Relaxed surfaces of Hf2Ti2N3 (R-3m)

Miller indices refer to the conventional cell with roughly a = 3.1 Å, c = 29.8 Å. A slab's termination, or an adsorbate's site, needn't be the most stable one. Unless it was free, the lattice is the bulk crystal's, which may come from another functional.

A (10-17) slab (8 Hf, 12 N and 8 Ti atoms), relaxed in r2SCAN:
28
Lattice="3.1217 0 0 -1.5608 11.8118 0 0 0 22.3677" pbc="T T F"
N 0 11.75 7.602
N 1.561 3.132 7.652
Ti 1.561 10.399 7.727
Hf 0 1.503 7.756
N 1.561 6.303 7.844
Hf 0 4.722 7.867
Ti 0 7.74 8.138
Ti 0 11.745 9.834
N 0 1.395 9.881
Hf 1.561 2.942 10.01
N 0 4.569 9.954
Hf 1.561 6.214 10.138
N 0 7.802 10.165
Ti 1.561 9.262 10.315
Ti 0 1.367 12.052
N 1.561 2.828 12.202
Hf 0 4.415 12.229
N 1.561 6.061 12.414
Hf 0 7.688 12.357
N 1.561 9.235 12.486
Ti 0 10.696 12.533
Ti 1.561 2.89 14.23
N 0 4.326 14.524
Hf 1.561 5.907 14.501
Ti 0 0.231 14.64
Hf 1.561 9.127 14.611
N 0 7.498 14.716
N 0 10.691 14.766

A (10-17) slab with H added as an adsorbate (1 H, 16 Hf, 24 N and 16 Ti atoms), relaxed in r2SCAN with the first 28 atoms held:
57
Lattice="6.2433 0 0 -1.5608 11.8118 0 0 0 22.3677" pbc="T T F"
N 1.561 3.132 6.402
N 4.683 3.132 6.402
N 0 11.75 6.352
N 3.122 11.75 6.352
Hf 0 1.503 6.506
Hf 3.122 1.503 6.506
Ti 1.561 10.399 6.477
Ti 4.683 10.399 6.477
Hf 0 4.722 6.617
Hf 3.122 4.722 6.617
N 1.561 6.303 6.594
N 4.683 6.303 6.594
Ti 0 7.74 6.888
Ti 3.122 7.74 6.888
N 0 1.395 8.631
N 3.122 1.395 8.631
Ti 0 11.745 8.584
Ti 3.122 11.745 8.584
N 0 4.569 8.704
N 3.122 4.569 8.704
Hf 1.561 2.942 8.76
Hf 4.683 2.942 8.76
Hf 1.561 6.214 8.888
Hf 4.683 6.214 8.888
N 0 7.802 8.915
N 3.122 7.802 8.915
Ti 1.561 9.262 9.065
Ti 4.683 9.262 9.065
Ti 0.003 1.362 10.794
Ti 3.122 1.363 10.795
N 1.561 2.825 10.952
N 4.683 2.836 10.964
Hf 0.004 4.414 10.973
Hf 3.118 4.414 10.974
Hf -0.001 7.685 11.106
Hf 3.122 7.682 11.105
N 1.561 6.058 11.16
N 4.683 6.051 11.166
N 1.561 9.237 11.236
N 4.682 9.237 11.237
Ti -0.001 10.699 11.289
Ti 3.121 10.696 11.283
Ti 4.684 2.839 12.986
Ti 1.562 2.885 12.972
Hf 1.56 5.903 13.243
N -0.001 4.317 13.256
N 3.123 4.318 13.256
Hf 4.683 5.897 13.251
Ti -0.017 0.235 13.418
Ti 3.137 0.234 13.418
Hf 1.557 9.126 13.357
Hf 4.686 9.125 13.359
N 0 7.49 13.466
N 3.122 7.493 13.462
N 0 10.694 13.51
N 3.122 10.66 13.508
H 4.682 1.325 14.12

A (10-17) slab with S added as an adsorbate (16 Hf, 24 N, 1 S and 16 Ti atoms), relaxed in r2SCAN with the first 28 atoms held:
57
Lattice="6.2433 0 0 -1.5608 11.8118 0 0 0 22.3677" pbc="T T F"
N 1.561 3.132 6.402
N 4.683 3.132 6.402
N 0 11.75 6.352
N 3.122 11.75 6.352
Hf 0 1.503 6.506
Hf 3.122 1.503 6.506
Ti 1.561 10.399 6.477
Ti 4.683 10.399 6.477
Hf 0 4.722 6.617
Hf 3.122 4.722 6.617
N 1.561 6.303 6.594
N 4.683 6.303 6.594
Ti 0 7.74 6.888
Ti 3.122 7.74 6.888
N 0 1.395 8.631
N 3.122 1.395 8.631
Ti 0 11.745 8.584
Ti 3.122 11.745 8.584
N 0 4.569 8.704
N 3.122 4.569 8.704
Hf 1.561 2.942 8.76
Hf 4.683 2.942 8.76
Hf 1.561 6.214 8.888
Hf 4.683 6.214 8.888
N 0 7.802 8.915
N 3.122 7.802 8.915
Ti 1.561 9.262 9.065
Ti 4.683 9.262 9.065
Ti -0.006 1.37 10.816
Ti 3.13 1.37 10.816
N 1.561 2.816 10.95
N 4.683 2.844 10.968
Hf 0.008 4.415 10.966
Hf 3.115 4.416 10.966
Hf 0 7.684 11.099
Hf 3.122 7.687 11.101
N 1.562 6.062 11.16
N 4.682 6.052 11.163
N 1.56 9.241 11.239
N 4.684 9.241 11.239
Ti -0.001 10.704 11.296
Ti 3.121 10.712 11.29
Ti 1.562 2.897 12.946
Ti 4.685 2.888 13.035
N -0.002 4.338 13.24
N 3.125 4.339 13.24
Hf 1.561 5.908 13.24
Hf 4.683 5.909 13.247
Hf 1.556 9.11 13.354
Hf 4.688 9.11 13.355
N 3.122 10.619 13.443
Ti -0.017 0.219 13.497
Ti 3.137 0.218 13.495
N 0.001 7.486 13.465
N 3.122 7.491 13.46
N 0 10.668 13.545
S 4.681 1.492 14.923
